Relaxed surfaces of O9N27Zr32 (R-3m)

Miller indices refer to the conventional cell with roughly a = 6.5 Å, c = 68.5 Å. A slab's termination, or an adsorbate's site, needn't be the most stable one. Unless it was free, the lattice is the bulk crystal's, which may come from another functional.

A (0001) slab with H added as an adsorbate (HN27O9Zr32), relaxed in r2SCAN with the first 36 atoms held:
69
Lattice="6.4797 0 0 -3.2399 5.6116 0 0 0 35.6468" pbc="T T F"
O 0 1.87 6.236
O 3.24 1.871 6.236
O -1.62 4.676 6.236
O 1.62 4.676 6.236
Zr 0 0 7.206
Zr 3.24 0 7.202
Zr -1.62 2.806 7.202
Zr 1.62 2.806 7.202
N 1.62 0.935 8.462
N 4.86 0.935 8.462
N 0 3.741 8.462
N 3.24 3.741 8.462
Zr 0 1.872 9.908
Zr 3.24 1.871 9.908
Zr -1.619 4.676 9.908
Zr 1.619 4.676 9.908
N 1.62 0.935 11.312
N 4.859 0.935 11.312
N 0 3.741 11.315
N 3.24 3.741 11.312
Zr 0 0 12.576
Zr 3.24 0.004 12.596
Zr 1.624 2.804 12.596
Zr 4.856 2.804 12.596
N 0 1.854 13.904
N 3.24 1.871 13.864
N -1.634 4.685 13.904
N 1.634 4.685 13.904
Zr 1.684 0.972 15.227
Zr 4.796 0.972 15.227
Zr 3.24 3.667 15.227
Zr 0 3.741 15.263
O 0 0 16.573
N 3.24 0 16.573
N -1.62 2.806 16.573
N 1.62 2.806 16.573
Zr 0.002 1.948 17.946
Zr 3.239 1.87 17.909
Zr -1.552 4.639 17.946
Zr 1.554 4.638 17.945
N 1.605 0.926 19.242
N 4.877 0.926 19.24
N 3.24 3.76 19.24
N 0.001 3.742 19.29
Zr -1.613 2.81 20.541
Zr 1.615 2.81 20.539
Zr 0.001 5.605 20.539
Zr 0.001 0.001 20.553
N 0.004 1.867 21.869
N 3.238 1.869 21.867
N -1.621 4.681 21.869
N 1.624 4.678 21.856
Zr 1.622 0.936 23.278
Zr 4.859 0.941 23.272
Zr -0.004 3.739 23.271
Zr 3.245 3.737 23.272
N -0.016 1.882 24.71
N 3.258 1.88 24.712
N -1.617 4.657 24.71
N 1.62 4.676 24.681
Zr 1.62 2.852 25.88
Zr 0.04 5.588 25.881
Zr 3.202 5.59 25.875
Zr -1.62 2.806 25.998
O 4.861 0.924 26.951
O 0.01 3.747 26.953
O 3.231 3.747 26.951
O 1.62 0.934 27.127
H 1.616 0.933 28.091

A (0001) slab with H added as an adsorbate (HN27O9Zr32), relaxed in r2SCAN with the first 36 atoms held:
69
Lattice="6.4797 0 0 -3.2399 5.6116 0 0 0 35.6468" pbc="T T F"
O 0 1.87 6.236
O 3.24 1.871 6.236
O -1.62 4.676 6.236
O 1.62 4.676 6.236
Zr 0 0 7.206
Zr 3.24 0 7.202
Zr -1.62 2.806 7.202
Zr 1.62 2.806 7.202
N 1.62 0.935 8.462
N 4.86 0.935 8.462
N 0 3.741 8.462
N 3.24 3.741 8.462
Zr 0 1.872 9.908
Zr 3.24 1.871 9.908
Zr -1.619 4.676 9.908
Zr 1.619 4.676 9.908
N 1.62 0.935 11.312
N 4.859 0.935 11.312
N 0 3.741 11.315
N 3.24 3.741 11.312
Zr 0 0 12.576
Zr 3.24 0.004 12.596
Zr 1.624 2.804 12.596
Zr 4.856 2.804 12.596
N 0 1.854 13.904
N 3.24 1.871 13.864
N -1.634 4.685 13.904
N 1.634 4.685 13.904
Zr 1.684 0.972 15.227
Zr 4.796 0.972 15.227
Zr 3.24 3.667 15.227
Zr 0 3.741 15.263
O 0 0 16.573
N 3.24 0 16.573
N -1.62 2.806 16.573
N 1.62 2.806 16.573
Zr 3.24 1.871 17.884
Zr 0 1.95 17.915
Zr -1.551 4.636 17.915
Zr 1.551 4.636 17.915
N 1.608 0.928 19.231
N 4.872 0.928 19.231
N 3.24 3.755 19.231
N 0 3.741 19.279
Zr 0 0 20.584
Zr 3.24 0.003 20.571
Zr 1.622 2.804 20.571
Zr 4.858 2.804 20.571
N 0 1.863 21.812
N 3.24 1.871 21.819
N -1.626 4.68 21.812
N 1.626 4.68 21.812
Zr 0 3.741 23.17
Zr 1.595 0.921 23.256
Zr 4.884 0.921 23.256
Zr 3.24 3.769 23.256
N 0 1.947 24.601
N -1.554 4.638 24.601
N 1.554 4.638 24.601
N 3.24 1.871 24.658
Zr -1.59 2.823 25.84
Zr 1.59 2.823 25.84
Zr 0 5.577 25.84
O 0 3.741 26.885
O 1.653 0.954 26.998
O 4.827 0.954 26.998
O 3.24 3.703 26.998
Zr 0 0 27.527
H 0 0 29.38
